Relaxed crystal structures

Ca2VWO6 (P21/c), relaxed in r2SCAN+U:
{"group": "P2_1/c", "cell": {"a": 5.411, "b": 5.575, "c": 9.422, "beta": 124.83}, "sites": [["Ca", "4e", 0.2368, 0.0518, 0.7482], ["V", "2a", 0, 0, 0], ["W", "2d", 0.5, 0, 0.5], ["O", "4e", 0.1685, 0.1943, 0.4571], ["O", "4e", 0.2606, 0.7151, 0.4518], ["O", "4e", 0.3469, 0.0274, 0.259]]}

RhTaVO6 (P42nm), relaxed in r2SCAN+U:
{"group": "P4_2nm", "cell": {"a": 4.626, "c": 9.012}, "sites": [["Rh", "2a", 0, 0, 0], ["V", "2a", 0, 0, 0.3363], ["Ta", "2a", 0, 0, 0.6709], ["O", "4c", 0.3078, 0.3078, 1.0015], ["O", "4c", 0.2911, 0.2911, 0.3302], ["O", "4c", 0.3051, 0.3051, 0.6729]]}

Sr2IrVO6 (I4/m), relaxed in r2SCAN+U:
{"group": "I4/m", "cell": {"a": 5.472, "c": 7.824}, "sites": [["Sr", "4d", 0, 0.5, 0.25], ["V", "2a", 0, 0, 0], ["Ir", "2b", 0, 0, 0.5], ["O", "4e", 0, 0, 0.2421], ["O", "8h", 0.2712, 0.2117, 0]]}

La2TiVO6 (P21/c), relaxed in r2SCAN+U:
{"group": "P2_1/c", "cell": {"a": 5.577, "b": 5.637, "c": 9.681, "beta": 125.26}, "sites": [["La", "4e", 0.242, 0.0389, 0.7494], ["V", "2a", 0, 0, 0], ["Ti", "2d", 0.5, 0, 0.5], ["O", "4e", 0.1777, 0.2031, 0.4586], ["O", "4e", 0.2546, 0.7184, 0.4562], ["O", "4e", 0.3386, 0.0203, 0.2581]]}

MgTiVO4 (P4122), relaxed in r2SCAN+U:
{"group": "P4_122", "cell": {"a": 6.016, "c": 8.421}, "sites": [["V", "4a", 0, 0.2533, 0], ["Ti", "4b", 0.5, 0.2368, 0], ["Mg", "4c", 0.2533, 0.2533, 0.375], ["O", "8d", 0.978, 0.2628, 0.2504], ["O", "8d", 0.5164, 0.2635, 0.2348]]}

AlVO4 (P3121), relaxed in r2SCANh:
{"group": "P3_121", "cell": {"a": 5.264, "c": 11.55}, "sites": [["Al", "3a", 0.4659, 0, "1/3"], ["V", "3b", 0.4658, 0, "5/6"], ["O", "6c", 0.4172, 0.276, 0.3945], ["O", "6c", 0.4164, 0.2683, 0.8907]]}

RhTiVO6 (P42nm), relaxed in r2SCAN+U:
{"group": "P4_2nm", "cell": {"a": 4.578, "c": 8.788}, "sites": [["Rh", "2a", 0, 0, 0], ["V", "2a", 0, 0, 0.343], ["Ti", "2a", 0, 0, 0.6795], ["O", "4c", 0.3071, 0.3071, 0.9904], ["O", "4c", 0.2935, 0.2935, 0.3276], ["O", "4c", 0.3059, 0.3059, 0.6761]]}
